Relaxed structures from a DFT study of the Al vacancy on Al-terminated CsCl-type RhAl(210)

They can include metastable forms and reference structures, such as a clean host or a free molecule. Learned potentials proposed many of the starting structures, and made any amorphous part.

A slab (Al41Rh42), relaxed in r2SCAN with the first 36 atoms held:
83
Lattice="8.9356 -6.6602 0 8.9356 6.6602 0 0 0 24" pbc="T T F"
Rh 5.957 -3.996 6.5
Rh 8.936 -3.996 6.5
Rh 11.914 -3.996 6.5
Rh 5.957 2.664 6.5
Rh 8.936 2.664 6.5
Rh 11.914 2.664 6.5
Al 4.468 -1.998 7.166
Al 7.446 -1.998 7.166
Al 10.425 -1.998 7.166
Al 13.403 -1.998 7.166
Al 7.446 4.662 7.166
Al 10.425 4.662 7.166
Rh 0 0 7.832
Rh 2.978 0 7.832
Rh 5.957 0 7.832
Rh 8.936 0 7.832
Rh 11.914 0 7.832
Rh 14.893 0 7.832
Al 7.446 -4.662 8.498
Al 10.425 -4.662 8.498
Al 4.468 1.998 8.498
Al 7.446 1.998 8.498
Al 10.425 1.998 8.498
Al 13.403 1.998 8.498
Rh 5.957 -2.664 9.164
Rh 8.936 -2.664 9.164
Rh 11.914 -2.664 9.164
Rh 5.957 3.996 9.164
Rh 8.936 3.996 9.164
Rh 11.914 3.996 9.164
Al 1.489 -0.666 9.83
Al 4.468 -0.666 9.83
Al 7.446 -0.666 9.83
Al 10.425 -0.666 9.83
Al 13.403 -0.666 9.83
Al 16.382 -0.666 9.83
Rh 8.938 -5.305 10.522
Rh 2.976 1.355 10.522
Rh 5.957 1.369 10.532
Rh 8.935 1.37 10.531
Rh 11.914 1.37 10.531
Rh 14.893 1.369 10.532
Al 4.464 -3.301 11.172
Al 7.459 -3.316 11.196
Al 10.425 -3.315 11.188
Al 13.391 -3.316 11.196
Al 7.45 3.359 11.172
Al 10.425 3.352 11.169
Rh 2.971 -1.321 11.788
Rh 5.954 -1.319 11.8
Rh 8.936 -1.315 11.794
Rh 11.914 -1.316 11.794
Rh 14.896 -1.319 11.8
Rh 8.943 5.339 11.788
Al 4.463 0.692 12.489
Al 7.448 0.69 12.478
Al 10.425 0.687 12.475
Al 13.401 0.69 12.478
Al 16.386 0.691 12.489
Al 1.489 0.769 12.544
Rh 5.92 -3.878 13.224
Rh 8.909 -3.888 13.209
Rh 11.941 -3.888 13.209
Rh 5.994 2.783 13.224
Rh 8.943 2.777 13.232
Rh 11.907 2.777 13.232
Al 7.448 -1.953 13.926
Al 10.425 -1.998 13.933
Al 13.401 -1.953 13.926
Al 4.448 -1.898 13.919
Al 10.425 4.741 13.867
Al 7.467 4.763 13.919
Rh 8.942 -6.634 14.354
Rh 2.972 0.026 14.354
Rh 5.977 0.034 14.382
Rh 8.945 0.01 14.371
Rh 11.905 0.01 14.371
Rh 14.873 0.034 14.382
Al 7.471 -4.808 15.01
Al 7.461 1.828 15.039
Al 10.425 1.821 15.033
Al 13.389 1.828 15.039
Al 4.443 1.852 15.01

A slab (Al41Rh42), relaxed in r2SCAN with the first 36 atoms held:
83
Lattice="8.9356 -6.6602 0 8.9356 6.6602 0 0 0 24" pbc="T T F"
Rh 5.957 -3.996 6.5
Rh 8.936 -3.996 6.5
Rh 11.914 -3.996 6.5
Rh 5.957 2.664 6.5
Rh 8.936 2.664 6.5
Rh 11.914 2.664 6.5
Al 4.468 -1.998 7.166
Al 7.446 -1.998 7.166
Al 10.425 -1.998 7.166
Al 13.403 -1.998 7.166
Al 7.446 4.662 7.166
Al 10.425 4.662 7.166
Rh 0 0 7.832
Rh 2.978 0 7.832
Rh 5.957 0 7.832
Rh 8.936 0 7.832
Rh 11.914 0 7.832
Rh 14.893 0 7.832
Al 7.446 -4.662 8.498
Al 10.425 -4.662 8.498
Al 4.468 1.998 8.498
Al 7.446 1.998 8.498
Al 10.425 1.998 8.498
Al 13.403 1.998 8.498
Rh 5.957 -2.664 9.164
Rh 8.936 -2.664 9.164
Rh 11.914 -2.664 9.164
Rh 5.957 3.996 9.164
Rh 8.936 3.996 9.164
Rh 11.914 3.996 9.164
Al 1.489 -0.666 9.83
Al 4.468 -0.666 9.83
Al 7.446 -0.666 9.83
Al 10.425 -0.666 9.83
Al 13.403 -0.666 9.83
Al 16.382 -0.666 9.83
Rh 8.94 -5.29 10.526
Rh 2.974 1.37 10.525
Rh 5.953 1.366 10.529
Rh 8.935 1.373 10.526
Rh 11.915 1.374 10.525
Rh 14.896 1.366 10.529
Al 4.463 -3.31 11.171
Al 7.442 -3.299 11.173
Al 10.425 -3.276 11.213
Al 13.408 -3.299 11.173
Al 10.425 3.347 11.171
Al 7.451 3.351 11.17
Rh 2.972 -1.321 11.805
Rh 5.934 -1.318 11.798
Rh 8.92 -1.317 11.794
Rh 11.929 -1.316 11.794
Rh 14.916 -1.318 11.798
Rh 8.942 5.34 11.805
Al 10.425 0.633 12.465
Al 1.489 0.715 12.479
Al 4.449 0.72 12.483
Al 7.443 0.681 12.477
Al 13.406 0.682 12.478
Al 16.4 0.721 12.483
Rh 5.921 -3.888 13.225
Rh 8.903 -3.882 13.209
Rh 11.946 -3.881 13.21
Rh 5.993 2.772 13.225
Rh 8.949 2.765 13.222
Rh 11.9 2.765 13.223
Al 4.447 -1.937 13.928
Al 7.442 -1.936 13.873
Al 13.409 -1.936 13.873
Al 7.466 4.724 13.927
Al 10.424 4.729 13.919
Rh 8.949 -6.62 14.38
Rh 2.965 0.04 14.38
Rh 5.925 0.02 14.375
Rh 8.928 0.021 14.357
Rh 11.921 0.02 14.357
Rh 14.924 0.02 14.376
Al 7.452 -4.803 15.024
Al 10.424 -4.743 14.987
Al 7.467 1.788 15.026
Al 10.424 1.817 15.019
Al 13.382 1.788 15.027
Al 4.462 1.857 15.023
